Relaxed structures from a DFT study of HCl adsorbed on β-Si3N4(0001) with 6.0 NH2 and 6.0 NH per nm²

They can include metastable forms and reference structures, such as a clean host or a free molecule. Learned potentials proposed many of the starting structures, and made any amorphous part.

A slab (ClH46N69Si45), relaxed in r2SCAN+rVV10 with the first 60 atoms held:
161
Lattice="13.1581 0 0 -6.5791 11.3953 0 0 0 26" pbc="T T F"
H 10.907 0.976 5
H 6.859 1.361 5
H 1.971 1.461 5
H 4.328 4.775 5
H 0.28 5.159 5
H 8.55 5.26 5
H -2.251 8.573 5
H 6.859 8.957 5
H 1.971 9.058 5
H 4.546 1.866 5.36
H -0.657 2.727 5.36
H 9.268 3.005 5.359
H -2.033 5.664 5.36
H 5.922 6.525 5.36
H 2.689 6.803 5.359
H 4.546 9.463 5.36
H -0.657 10.323 5.36
H -3.89 10.602 5.359
N 8.772 0 6.197
Si 10.487 0.212 6.197
Si 7.731 1.379 6.197
Si 1.52 2.207 6.197
N -0.203 2.392 6.197
N 4.609 2.426 6.197
N 8.752 2.779 6.197
N 2.193 3.798 6.197
Si 3.908 4.011 6.197
Si 1.152 5.177 6.197
Si 8.099 6.006 6.197
N -1.97 6.225 6.197
N 6.376 6.191 6.197
N 2.173 6.577 6.197
N -4.386 7.597 6.197
Si -2.672 7.809 6.197
Si 7.731 8.975 6.197
Si 1.52 9.804 6.197
N -0.203 9.989 6.197
N 4.609 10.023 6.197
N -4.406 10.375 6.197
N 4.386 0 7.649
N 10.985 1.02 7.649
N 1.97 1.372 7.649
N 6.782 1.406 7.649
Si 5.059 1.591 7.649
Si -1.152 2.42 7.649
Si 9.251 3.586 7.649
N -2.193 3.799 7.649
N 4.406 4.818 7.649
N 0.203 5.205 7.649
N 8.549 5.171 7.649
Si -1.52 5.389 7.649
Si 5.427 6.218 7.649
Si 2.672 7.384 7.649
N 4.386 7.597 7.649
N -2.173 8.617 7.649
N 1.97 8.969 7.649
N 6.782 9.003 7.649
Si 5.059 9.188 7.649
Si -1.152 10.017 7.649
Si -3.908 11.183 7.649
N 8.773 0.001 9.126
Si 10.492 0.2 9.102
Si 7.736 1.39 9.107
Si 1.504 2.21 9.09
N -0.219 2.392 9.096
N 4.611 2.41 9.101
N 8.757 2.794 9.095
N 2.19 3.797 9.132
Si 3.915 4.001 9.106
Si 1.159 5.193 9.104
Si 8.084 6.008 9.101
N -1.961 6.212 9.095
N 6.36 6.193 9.093
N 2.183 6.591 9.096
N -4.387 7.6 9.128
Si -2.666 7.797 9.101
Si 7.736 8.986 9.103
Si 1.509 9.805 9.102
N -0.216 9.985 9.092
N 4.62 10.012 9.095
N -4.397 10.388 9.095
Si -3.895 11.189 10.548
N 10.992 1.004 10.555
N 1.948 1.366 10.551
N 6.796 1.415 10.562
Si 5.079 1.585 10.565
Si -1.177 2.413 10.551
Si 9.237 3.607 10.558
N 10.96 3.803 10.647
N 4.402 4.81 10.555
N 0.217 5.221 10.56
N 8.534 5.184 10.555
Si -1.504 5.388 10.558
Si 5.415 6.21 10.555
Si 2.672 7.404 10.559
N 4.39 7.604 10.646
N -2.169 8.598 10.556
N 1.954 8.973 10.554
N 6.801 9.037 10.563
Si 5.077 9.192 10.561
Si -1.154 9.998 10.554
N -2.185 11.388 10.641
Si 1.524 2.272 11.944
N -0.167 2.439 11.939
N 4.541 2.452 11.929
N 8.735 2.738 11.936
N -2.009 6.248 11.945
N 6.426 6.234 11.928
N 2.182 6.533 11.945
N -0.156 10.007 11.938
N 4.566 10.06 11.942
Si 10.466 0.234 12.02
Si 7.717 1.369 12.039
Si 3.917 4.038 12.037
Si 1.146 5.183 12.027
Si 8.117 6.014 12.021
Si -2.672 7.818 12.022
Si 7.727 8.962 12.027
Si 1.541 9.806 12.019
N -4.375 10.334 11.965
N 8.769 0 12.164
N 2.197 3.811 12.17
N -4.378 7.606 12.176
H 9.47 2.721 12.64
H -0.482 3.163 12.588
H -2.429 5.617 12.628
H 2.934 6.475 12.634
H 6.075 6.889 12.625
H 4.139 9.427 12.619
H -3.556 10.16 12.56
H -0.496 10.691 12.613
H 4.524 1.935 12.806
H 1.86 0.28 13.141
N 10.883 1.149 13.42
N 1.844 1.28 13.439
N 4.339 4.933 13.44
N 0.158 5.074 13.438
N 8.675 5.189 13.43
N -2.251 8.744 13.414
N 6.731 8.908 13.428
N 2.113 8.987 13.425
N 6.774 1.258 13.46
H 5.324 5.151 13.515
H 11.84 1.425 13.567
H 8.325 4.255 13.593
H -0.514 5.812 13.597
H 1.817 8.036 13.585
H -1.282 8.978 13.569
H 6.028 9.62 13.556
H 6.112 1.927 13.83
H 2.725 1.522 14.015
H 1.074 1.405 14.09
H 7.182 0.74 14.223
H 10.418 0.896 14.278
H 4.06 4.413 14.271
H 0.679 4.866 14.28
H 8.633 5.739 14.277
H -2.717 8.49 14.273
H 7.193 8.67 14.293
H 2.092 9.528 14.278
Cl 4.077 2.079 15.221

A slab (ClH46N69Si45), relaxed in r2SCAN+rVV10 with the first 60 atoms held:
161
Lattice="13.1581 0 0 -6.5791 11.3953 0 0 0 26" pbc="T T F"
H 10.907 0.976 5
H 6.859 1.361 5
H 1.971 1.461 5
H 4.328 4.775 5
H 0.28 5.159 5
H 8.55 5.26 5
H -2.251 8.573 5
H 6.859 8.957 5
H 1.971 9.058 5
H 4.546 1.866 5.36
H -0.657 2.727 5.36
H 9.268 3.005 5.359
H -2.033 5.664 5.36
H 5.922 6.525 5.36
H 2.689 6.803 5.359
H 4.546 9.463 5.36
H -0.657 10.323 5.36
H -3.89 10.602 5.359
N 8.772 0 6.197
Si 10.487 0.212 6.197
Si 7.731 1.379 6.197
Si 1.52 2.207 6.197
N -0.203 2.392 6.197
N 4.609 2.426 6.197
N 8.752 2.779 6.197
N 2.193 3.798 6.197
Si 3.908 4.011 6.197
Si 1.152 5.177 6.197
Si 8.099 6.006 6.197
N -1.97 6.225 6.197
N 6.376 6.191 6.197
N 2.173 6.577 6.197
N -4.386 7.597 6.197
Si -2.672 7.809 6.197
Si 7.731 8.975 6.197
Si 1.52 9.804 6.197
N -0.203 9.989 6.197
N 4.609 10.023 6.197
N -4.406 10.375 6.197
N 4.386 0 7.649
N 10.985 1.02 7.649
N 1.97 1.372 7.649
N 6.782 1.406 7.649
Si 5.059 1.591 7.649
Si -1.152 2.42 7.649
Si 9.251 3.586 7.649
N -2.193 3.799 7.649
N 4.406 4.818 7.649
N 0.203 5.205 7.649
N 8.549 5.171 7.649
Si -1.52 5.389 7.649
Si 5.427 6.218 7.649
Si 2.672 7.384 7.649
N 4.386 7.597 7.649
N -2.173 8.617 7.649
N 1.97 8.969 7.649
N 6.782 9.003 7.649
Si 5.059 9.188 7.649
Si -1.152 10.017 7.649
Si -3.908 11.183 7.649
N 8.771 0 9.126
Si 10.491 0.203 9.102
Si 7.738 1.389 9.101
Si 1.502 2.206 9.104
N -0.22 2.393 9.097
N 4.616 2.413 9.096
N 8.756 2.794 9.095
N 2.195 3.797 9.132
Si 3.912 3.996 9.089
Si 1.156 5.189 9.106
Si 8.086 6.005 9.103
N -1.965 6.21 9.093
N 6.36 6.192 9.095
N 2.186 6.587 9.101
N 8.77 7.595 9.128
Si -2.667 7.796 9.101
Si 7.738 8.986 9.102
Si 1.506 9.803 9.107
N -0.22 9.985 9.095
N 4.618 10.014 9.092
N -4.4 10.389 9.095
Si 5.078 1.572 10.55
Si 5.415 6.226 10.548
N 10.988 1.004 10.554
N 1.948 1.375 10.56
N 6.792 1.42 10.555
Si -1.17 2.411 10.559
Si 9.237 3.599 10.561
N 10.956 3.799 10.647
N 4.421 4.803 10.551
N 0.212 5.206 10.555
N 8.509 5.17 10.563
Si -1.507 5.383 10.555
Si 2.666 7.405 10.565
N 4.387 7.607 10.641
N -2.178 8.597 10.555
N 1.955 8.977 10.562
N 6.796 9.016 10.556
Si 5.076 9.195 10.554
Si -1.164 9.994 10.557
Si -3.915 11.197 10.558
N -2.195 11.389 10.646
N -0.17 2.422 11.945
N 4.549 2.434 11.938
N 8.74 2.723 11.942
Si 3.849 3.982 11.943
N -2.034 6.246 11.929
N 2.185 6.506 11.928
N -0.161 9.995 11.935
N 4.568 10.055 11.938
N -4.407 10.329 11.945
Si 10.474 0.23 12.019
Si 7.721 1.35 12.02
Si 1.516 2.199 12.027
Si 1.124 5.172 12.037
Si 8.111 6.009 12.027
N 6.395 6.238 11.965
Si -2.689 7.821 12.021
Si 7.722 8.97 12.022
Si 1.533 9.797 12.039
N 2.18 3.796 12.169
N 8.759 7.598 12.176
N 2.193 11.392 12.163
H 4.08 1.799 12.587
H 9.502 2.668 12.62
H -0.496 3.102 12.634
H -2.428 5.614 12.624
H 6.135 7.033 12.56
H 4.144 9.419 12.613
H -3.65 10.28 12.627
H -0.515 10.639 12.64
H 2.641 6.751 12.805
H 5.408 5.267 13.14
N 10.896 1.135 13.425
N 6.719 1.252 13.419
N 2.105 1.398 13.438
N 4.549 4.755 13.438
N 0.138 5.093 13.441
N 8.655 5.173 13.428
N -2.253 8.717 13.43
N 6.71 8.87 13.414
H -0.548 5.832 13.511
N 2.097 9.038 13.462
H 1.803 0.448 13.597
H 11.868 1.355 13.584
H 6.002 1.94 13.569
H 8.389 4.208 13.556
H -1.269 8.881 13.591
H 6.023 9.592 13.571
H 1.854 8.129 13.832
H 3.901 5.399 14.012
H 4.824 4.025 14.089
H 2.342 9.651 14.224
H 10.438 0.847 14.278
H 7.17 0.969 14.277
H 2.024 1.953 14.28
H 0.728 5.119 14.272
H 8.629 5.693 14.294
H -2.707 8.405 14.277
H 7.164 8.592 14.272
Cl 2.746 6.301 15.218

A slab (ClH46N69Si45), relaxed in r2SCAN+rVV10 with the first 60 atoms held:
161
Lattice="13.1581 0 0 -6.5791 11.3953 0 0 0 26" pbc="T T F"
H 10.907 0.976 5
H 6.859 1.361 5
H 1.971 1.461 5
H 4.328 4.775 5
H 0.28 5.159 5
H 8.55 5.26 5
H -2.251 8.573 5
H 6.859 8.957 5
H 1.971 9.058 5
H 4.546 1.866 5.36
H -0.657 2.727 5.36
H 9.268 3.005 5.359
H -2.033 5.664 5.36
H 5.922 6.525 5.36
H 2.689 6.803 5.359
H 4.546 9.463 5.36
H -0.657 10.323 5.36
H -3.89 10.602 5.359
N 8.772 0 6.197
Si 10.487 0.212 6.197
Si 7.731 1.379 6.197
Si 1.52 2.207 6.197
N -0.203 2.392 6.197
N 4.609 2.426 6.197
N 8.752 2.779 6.197
N 2.193 3.798 6.197
Si 3.908 4.011 6.197
Si 1.152 5.177 6.197
Si 8.099 6.006 6.197
N -1.97 6.225 6.197
N 6.376 6.191 6.197
N 2.173 6.577 6.197
N -4.386 7.597 6.197
Si -2.672 7.809 6.197
Si 7.731 8.975 6.197
Si 1.52 9.804 6.197
N -0.203 9.989 6.197
N 4.609 10.023 6.197
N -4.406 10.375 6.197
N 4.386 0 7.649
N 10.985 1.02 7.649
N 1.97 1.372 7.649
N 6.782 1.406 7.649
Si 5.059 1.591 7.649
Si -1.152 2.42 7.649
Si 9.251 3.586 7.649
N -2.193 3.799 7.649
N 4.406 4.818 7.649
N 0.203 5.205 7.649
N 8.549 5.171 7.649
Si -1.52 5.389 7.649
Si 5.427 6.218 7.649
Si 2.672 7.384 7.649
N 4.386 7.597 7.649
N -2.173 8.617 7.649
N 1.97 8.969 7.649
N 6.782 9.003 7.649
Si 5.059 9.188 7.649
Si -1.152 10.017 7.649
Si -3.908 11.183 7.649
Si 10.49 0.197 9.101
Si 7.736 1.387 9.108
Si 1.507 2.207 9.11
N -0.219 2.389 9.091
N 4.621 2.415 9.099
N 8.753 2.795 9.09
N 2.193 3.799 9.121
Si 3.913 3.998 9.104
Si 1.163 5.189 9.1
Si 8.078 6.006 9.102
N -1.962 6.214 9.093
N 6.356 6.192 9.099
N 2.181 6.593 9.097
N -4.387 7.598 9.136
Si -2.67 7.794 9.083
Si 7.735 8.992 9.106
Si 1.509 9.803 9.103
N -0.218 9.984 9.096
N 4.62 10.007 9.097
N -4.395 10.388 9.102
N 2.192 11.391 9.12
Si -1.173 2.4 10.545
Si 9.248 3.607 10.543
Si -1.493 5.37 10.541
N -2.168 8.601 10.544
Si -1.164 10.021 10.547
N 4.391 0.006 10.631
N 10.977 1 10.551
N 1.95 1.384 10.568
N 6.806 1.412 10.569
Si 5.089 1.591 10.561
N -2.195 3.799 10.624
N 4.405 4.796 10.56
N 0.219 5.225 10.553
N 8.529 5.184 10.56
Si 5.404 6.203 10.561
Si 2.658 7.4 10.565
N 1.937 8.972 10.564
N 6.8 9.011 10.567
Si 5.074 9.185 10.563
Si -3.91 11.214 10.561
N 4.38 7.598 10.656
N -0.182 2.412 11.92
N 4.567 2.447 11.941
N 8.768 2.748 11.925
N -2.029 6.229 11.929
N 6.41 6.218 11.946
N 2.16 6.524 11.947
Si -2.73 7.771 11.923
N 4.562 10.057 11.941
N -4.368 10.304 11.934
Si 10.464 0.234 12.024
Si 3.892 4.011 12.027
Si 1.145 5.146 12.023
Si 8.096 5.991 12.03
Si 7.722 8.98 12.036
Si 1.531 9.815 12.026
N -0.183 9.999 11.957
Si 7.74 1.394 12.053
Si 1.504 2.21 12.051
N 2.194 3.791 12.15
N 8.757 0.001 12.158
N 8.762 7.595 12.207
H 9.514 2.713 12.618
H -0.546 3.038 12.634
H -2.479 5.59 12.587
H 2.917 6.471 12.628
H 6.062 6.88 12.638
H 4.151 9.429 12.63
H 4.466 1.836 12.747
H -0.587 10.598 12.678
H -3.891 10.616 12.778
H -0.978 8.565 13.268
N 10.877 1.131 13.431
N 4.319 4.905 13.44
N 0.155 5.047 13.426
N 8.676 5.179 13.441
N -1.987 8.481 13.445
N 6.74 8.928 13.448
N 2.074 8.99 13.437
N 1.737 1.442 13.556
N 6.946 1.57 13.554
H 6.364 2.394 13.631
H 8.401 4.215 13.575
H 5.295 5.103 13.603
H -0.539 5.743 13.633
H 1.827 8.022 13.576
H 6.048 9.654 13.565
H 1.233 0.574 13.676
H 11.84 1.328 13.656
H -2.254 9.453 13.793
H 6.462 0.813 14.022
H 2.647 1.325 13.986
H -2.147 7.84 14.218
H 10.319 0.944 14.252
H 0.576 4.646 14.251
H 3.862 4.588 14.284
H 8.559 5.707 14.295
H 7.233 8.746 14.312
H 2.048 9.522 14.295
Cl -2.222 11.209 14.587

A slab (ClH46N69Si45), relaxed in r2SCAN+rVV10 with the first 60 atoms held:
161
Lattice="13.1581 0 0 -6.5791 11.3953 0 0 0 26" pbc="T T F"
H 10.907 0.976 5
H 6.859 1.361 5
H 1.971 1.461 5
H 4.328 4.775 5
H 0.28 5.159 5
H 8.55 5.26 5
H -2.251 8.573 5
H 6.859 8.957 5
H 1.971 9.058 5
H 4.546 1.866 5.36
H -0.657 2.727 5.36
H 9.268 3.005 5.359
H -2.033 5.664 5.36
H 5.922 6.525 5.36
H 2.689 6.803 5.359
H 4.546 9.463 5.36
H -0.657 10.323 5.36
H -3.89 10.602 5.359
N 8.772 0 6.197
Si 10.487 0.212 6.197
Si 7.731 1.379 6.197
Si 1.52 2.207 6.197
N -0.203 2.392 6.197
N 4.609 2.426 6.197
N 8.752 2.779 6.197
N 2.193 3.798 6.197
Si 3.908 4.011 6.197
Si 1.152 5.177 6.197
Si 8.099 6.006 6.197
N -1.97 6.225 6.197
N 6.376 6.191 6.197
N 2.173 6.577 6.197
N -4.386 7.597 6.197
Si -2.672 7.809 6.197
Si 7.731 8.975 6.197
Si 1.52 9.804 6.197
N -0.203 9.989 6.197
N 4.609 10.023 6.197
N -4.406 10.375 6.197
N 4.386 0 7.649
N 10.985 1.02 7.649
N 1.97 1.372 7.649
N 6.782 1.406 7.649
Si 5.059 1.591 7.649
Si -1.152 2.42 7.649
Si 9.251 3.586 7.649
N -2.193 3.799 7.649
N 4.406 4.818 7.649
N 0.203 5.205 7.649
N 8.549 5.171 7.649
Si -1.52 5.389 7.649
Si 5.427 6.218 7.649
Si 2.672 7.384 7.649
N 4.386 7.597 7.649
N -2.173 8.617 7.649
N 1.97 8.969 7.649
N 6.782 9.003 7.649
Si 5.059 9.188 7.649
Si -1.152 10.017 7.649
Si -3.908 11.183 7.649
Si 10.497 0.194 9.102
Si 7.744 1.387 9.083
Si 1.51 2.208 9.109
N -0.218 2.384 9.09
N 4.621 2.416 9.096
N 8.757 2.79 9.093
N 2.197 3.799 9.12
Si 3.913 4.002 9.103
Si 1.163 5.188 9.1
Si 8.083 6.01 9.101
N -1.959 6.213 9.091
N 6.358 6.189 9.097
N 2.182 6.594 9.097
N -4.386 7.597 9.121
Si -2.664 7.799 9.11
Si 7.739 8.986 9.103
Si 1.504 9.8 9.106
N -0.22 9.993 9.102
N 4.619 10.005 9.1
N -4.402 10.392 9.099
N 2.193 11.393 9.136
N 6.794 1.418 10.544
Si 5.062 1.578 10.547
Si -1.168 2.406 10.543
Si 9.254 3.618 10.541
Si -1.492 5.381 10.544
N 4.38 0.001 10.631
N 10.984 0.996 10.56
N 1.954 1.389 10.569
N -2.193 3.796 10.623
N 4.42 4.788 10.564
N 0.225 5.207 10.55
N 8.524 5.173 10.553
Si 5.421 6.199 10.565
Si 2.667 7.398 10.563
N -2.172 8.593 10.568
N 1.955 8.979 10.567
N 6.803 9.014 10.561
Si 5.085 9.175 10.561
Si -1.177 9.999 10.561
Si -3.921 11.208 10.56
N 4.389 7.591 10.656
Si 7.794 1.345 11.922
N -0.185 2.421 11.924
N 8.777 2.724 11.929
N -1.997 6.232 11.92
N 6.429 6.205 11.948
N 2.168 6.518 11.941
N 4.569 10.039 11.946
N -0.159 10.059 11.934
N -4.4 10.327 11.94
Si 10.502 0.217 12.03
N 4.591 2.439 11.956
Si 3.893 4.014 12.027
Si 1.145 5.146 12.023
Si 8.13 6.015 12.023
Si 7.74 8.962 12.027
Si 1.52 9.794 12.036
Si 1.501 2.207 12.054
Si -2.664 7.794 12.051
N 2.2 3.783 12.158
N -4.378 7.601 12.15
N 2.201 11.386 12.206
H 9.554 2.655 12.588
H -0.528 3.083 12.618
H -2.36 5.604 12.633
H 2.919 6.475 12.63
H 6.097 6.888 12.628
H 4.169 9.407 12.638
H 4.279 1.79 12.68
H -3.815 10.541 12.744
H -0.668 10.313 12.779
H 6.239 2.466 13.279
N 10.914 1.125 13.441
N 6.81 1.629 13.447
N 4.336 4.897 13.437
N 0.161 5.056 13.431
N 8.715 5.207 13.425
N 6.753 8.886 13.441
N 2.056 8.968 13.448
H 1.334 0.509 13.624
N 1.748 1.429 13.552
H 11.886 1.368 13.578
H 8.448 4.262 13.639
H 5.298 5.168 13.575
H 1.776 8.005 13.562
N -2.112 8.379 13.556
H 6.094 9.633 13.602
H -0.494 5.789 13.653
H -1.107 8.375 13.671
H 6.098 0.914 13.795
H 2.645 1.393 14.023
H -2.461 9.227 13.987
H 7.45 1.803 14.22
H 8.855 5.775 14.247
H 10.514 0.759 14.295
H 3.888 4.608 14.295
H 0.604 4.67 14.253
H 7.257 8.651 14.285
H 1.965 9.484 14.312
Cl 4.566 0.063 14.591

A slab (ClH46N69Si45), relaxed in r2SCAN+rVV10 with the first 60 atoms held:
161
Lattice="13.1581 0 0 -6.5791 11.3953 0 0 0 26" pbc="T T F"
H 10.907 0.976 5
H 6.859 1.361 5
H 1.971 1.461 5
H 4.328 4.775 5
H 0.28 5.159 5
H 8.55 5.26 5
H -2.251 8.573 5
H 6.859 8.957 5
H 1.971 9.058 5
H 4.546 1.866 5.36
H -0.657 2.727 5.36
H 9.268 3.005 5.359
H -2.033 5.664 5.36
H 5.922 6.525 5.36
H 2.689 6.803 5.359
H 4.546 9.463 5.36
H -0.657 10.323 5.36
H -3.89 10.602 5.359
N 8.772 0 6.197
Si 10.487 0.212 6.197
Si 7.731 1.379 6.197
Si 1.52 2.207 6.197
N -0.203 2.392 6.197
N 4.609 2.426 6.197
N 8.752 2.779 6.197
N 2.193 3.798 6.197
Si 3.908 4.011 6.197
Si 1.152 5.177 6.197
Si 8.099 6.006 6.197
N -1.97 6.225 6.197
N 6.376 6.191 6.197
N 2.173 6.577 6.197
N -4.386 7.597 6.197
Si -2.672 7.809 6.197
Si 7.731 8.975 6.197
Si 1.52 9.804 6.197
N -0.203 9.989 6.197
N 4.609 10.023 6.197
N -4.406 10.375 6.197
N 4.386 0 7.649
N 10.985 1.02 7.649
N 1.97 1.372 7.649
N 6.782 1.406 7.649
Si 5.059 1.591 7.649
Si -1.152 2.42 7.649
Si 9.251 3.586 7.649
N -2.193 3.799 7.649
N 4.406 4.818 7.649
N 0.203 5.205 7.649
N 8.549 5.171 7.649
Si -1.52 5.389 7.649
Si 5.427 6.218 7.649
Si 2.672 7.384 7.649
N 4.386 7.597 7.649
N -2.173 8.617 7.649
N 1.97 8.969 7.649
N 6.782 9.003 7.649
Si 5.059 9.188 7.649
Si -1.152 10.017 7.649
Si -3.908 11.183 7.649
N 8.772 0 9.121
Si 10.491 0.197 9.1
Si 7.736 1.39 9.11
Si 1.505 2.214 9.083
N -0.216 2.39 9.093
N 4.614 2.41 9.102
N 8.757 2.794 9.091
N 2.194 3.8 9.135
Si 3.919 3.999 9.106
Si 1.162 5.195 9.102
Si 8.084 6.011 9.1
N -1.956 6.216 9.09
N 6.356 6.19 9.097
N 2.185 6.594 9.1
N -4.389 7.6 9.12
Si -2.667 7.801 9.108
Si 7.735 8.985 9.103
Si 1.506 9.806 9.103
N -0.22 9.985 9.099
N 4.619 10.009 9.097
N -4.403 10.391 9.096
N 1.954 1.377 10.544
Si -1.182 2.407 10.541
Si 9.244 3.615 10.544
Si -1.5 5.382 10.543
Si -3.898 11.191 10.547
N 10.995 0.997 10.553
N 6.802 1.419 10.568
Si 5.087 1.578 10.56
N -2.191 3.799 10.624
N 4.404 4.8 10.567
N 0.225 5.215 10.56
N 8.537 5.188 10.55
Si 5.418 6.207 10.563
Si 2.67 7.413 10.561
N -2.179 8.594 10.569
N 1.95 8.981 10.561
N 6.802 9.03 10.564
Si 5.08 9.192 10.565
Si -1.166 9.992 10.56
N -2.191 11.389 10.631
N 4.39 7.602 10.656
Si 1.517 2.279 11.922
N -0.169 2.44 11.93
N 4.526 2.43 11.933
N 8.759 2.752 11.92
N -2.004 6.226 11.924
N 6.43 6.215 11.941
N 2.18 6.534 11.946
N -0.165 10.018 11.94
N 4.571 10.062 11.947
Si 10.463 0.234 12.023
Si 3.916 4.017 12.036
Si 1.14 5.189 12.03
Si 8.13 6.016 12.023
Si 7.735 8.961 12.026
Si 1.527 9.819 12.026
N -4.407 10.353 11.956
N 8.764 0.005 12.149
Si 7.74 1.393 12.05
Si -2.661 7.794 12.054
N 2.197 3.81 12.206
N -4.376 7.61 12.158
H 9.483 2.754 12.634
H -0.498 3.148 12.589
H -2.405 5.597 12.618
H 2.926 6.505 12.639
H 6.091 6.885 12.63
H 4.148 9.432 12.629
H -3.684 10.401 12.676
H -0.643 10.414 12.745
H 4.562 1.863 12.778
H 1.336 0.363 13.268
N 10.871 1.144 13.425
N 1.765 1.281 13.444
N 4.363 4.893 13.448
N 0.147 5.092 13.441
N 8.701 5.21 13.432
N 6.749 8.903 13.437
N 2.085 9.003 13.441
H 11.823 1.386 13.637
N 6.959 1.577 13.556
H 5.338 5.129 13.565
H -0.549 5.813 13.576
H 1.766 8.059 13.603
N -2.11 8.393 13.554
H -1.105 8.488 13.625
H 6.035 9.601 13.575
H 6.461 2.45 13.673
H 8.392 4.278 13.659
H 2.741 1.029 13.792
H 6.396 0.851 13.984
H -2.521 9.194 14.02
H 10.31 0.98 14.248
H 1.288 1.738 14.217
H 3.959 4.557 14.312
H 0.663 4.928 14.295
H 8.822 5.789 14.25
H 7.224 8.661 14.295
H 2.036 9.557 14.285
Cl 4.245 0.12 14.582

A slab (ClH46N69Si45), relaxed in r2SCAN+rVV10 with the first 60 atoms held:
161
Lattice="13.1581 0 0 -6.5791 11.3953 0 0 0 26" pbc="T T F"
H 10.907 0.976 5
H 6.859 1.361 5
H 1.971 1.461 5
H 4.328 4.775 5
H 0.28 5.159 5
H 8.55 5.26 5
H -2.251 8.573 5
H 6.859 8.957 5
H 1.971 9.058 5
H 4.546 1.866 5.36
H -0.657 2.727 5.36
H 9.268 3.005 5.359
H -2.033 5.664 5.36
H 5.922 6.525 5.36
H 2.689 6.803 5.359
H 4.546 9.463 5.36
H -0.657 10.323 5.36
H -3.89 10.602 5.359
N 8.772 0 6.197
Si 10.487 0.212 6.197
Si 7.731 1.379 6.197
Si 1.52 2.207 6.197
N -0.203 2.392 6.197
N 4.609 2.426 6.197
N 8.752 2.779 6.197
N 2.193 3.798 6.197
Si 3.908 4.011 6.197
Si 1.152 5.177 6.197
Si 8.099 6.006 6.197
N -1.97 6.225 6.197
N 6.376 6.191 6.197
N 2.173 6.577 6.197
N -4.386 7.597 6.197
Si -2.672 7.809 6.197
Si 7.731 8.975 6.197
Si 1.52 9.804 6.197
N -0.203 9.989 6.197
N 4.609 10.023 6.197
N -4.406 10.375 6.197
N 4.386 0 7.649
N 10.985 1.02 7.649
N 1.97 1.372 7.649
N 6.782 1.406 7.649
Si 5.059 1.591 7.649
Si -1.152 2.42 7.649
Si 9.251 3.586 7.649
N -2.193 3.799 7.649
N 4.406 4.818 7.649
N 0.203 5.205 7.649
N 8.549 5.171 7.649
Si -1.52 5.389 7.649
Si 5.427 6.218 7.649
Si 2.672 7.384 7.649
N 4.386 7.597 7.649
N -2.173 8.617 7.649
N 1.97 8.969 7.649
N 6.782 9.003 7.649
Si 5.059 9.188 7.649
Si -1.152 10.017 7.649
Si -3.908 11.183 7.649
Si 10.491 0.199 9.102
Si 7.738 1.39 9.101
Si 1.507 2.206 9.108
N -0.22 2.389 9.096
N 4.618 2.417 9.092
N 8.758 2.793 9.095
N 2.192 3.799 9.126
Si 3.912 4.001 9.102
Si 1.159 5.188 9.101
Si 8.081 6.005 9.104
N -1.963 6.211 9.096
N 6.359 6.192 9.097
N 2.177 6.592 9.095
N -4.384 7.596 9.132
Si -2.667 7.795 9.089
Si 7.735 8.987 9.106
Si 1.507 9.803 9.103
N -0.219 9.991 9.095
N 4.614 10.008 9.093
N -4.393 10.386 9.101
N 2.191 11.393 9.129
Si -1.164 10.025 10.548
N 4.388 0.01 10.641
N 10.98 1 10.556
N 1.956 1.38 10.562
N 6.796 1.42 10.556
Si 5.076 1.598 10.554
Si -1.163 2.398 10.558
Si 9.244 3.601 10.558
N 10.964 3.792 10.647
N 4.41 4.803 10.554
N 0.213 5.219 10.555
N 8.527 5.174 10.56
Si -1.501 5.371 10.55
Si 5.41 6.209 10.559
Si 2.659 7.398 10.561
N 4.377 7.597 10.646
N -2.157 8.601 10.551
N 1.93 8.968 10.563
N 6.791 9.005 10.555
Si 5.072 9.181 10.555
Si -3.913 11.203 10.565
N -0.16 2.397 11.936
N 4.568 2.458 11.938
N 8.752 2.733 11.945
N -2.029 6.234 11.939
N 6.409 6.22 11.945
N 2.162 6.522 11.942
Si -2.73 7.781 11.944
N 4.545 10.045 11.929
N -4.395 10.305 11.929
Si 10.469 0.224 12.021
Si 7.722 1.374 12.022
Si 1.534 2.2 12.039
Si 3.895 4.028 12.019
Si 1.143 5.149 12.02
Si 8.096 5.998 12.027
Si 7.703 8.971 12.037
Si 1.532 9.808 12.027
N -0.184 10.036 11.965
N 8.76 0.002 12.177
N 2.194 3.796 12.164
N 8.759 7.595 12.169
H 4.141 1.821 12.611
H 9.509 2.684 12.627
H -0.514 3.041 12.641
H -2.498 5.599 12.589
H 2.924 6.467 12.619
H 6.083 6.9 12.634
H 4.151 9.413 12.624
H -0.443 10.831 12.561
H -3.938 10.549 12.805
H -1.172 9.067 13.142
N 10.906 1.12 13.43
N 6.711 1.277 13.414
N 4.319 4.933 13.425
N 0.141 5.053 13.419
N 8.684 5.197 13.438
N -2.032 8.556 13.439
N 6.717 8.89 13.44
N 2.075 8.972 13.428
N 2.102 1.44 13.46
H 6.033 9.632 13.513
H 11.89 1.283 13.591
H 6.021 1.998 13.566
H 8.382 4.246 13.597
H 5.291 5.153 13.584
H -0.576 5.744 13.566
H 1.809 8.007 13.555
H 1.857 0.531 13.83
H -2.68 9.2 14.013
H -1.76 7.825 14.091
H 2.348 2.053 14.223
H 10.451 0.81 14.277
H 7.165 1.006 14.274
H 3.861 4.644 14.278
H 0.592 4.776 14.278
H 8.603 5.752 14.28
H 7.306 8.913 14.272
H 2.048 9.491 14.294
Cl -3.831 10.102 15.219
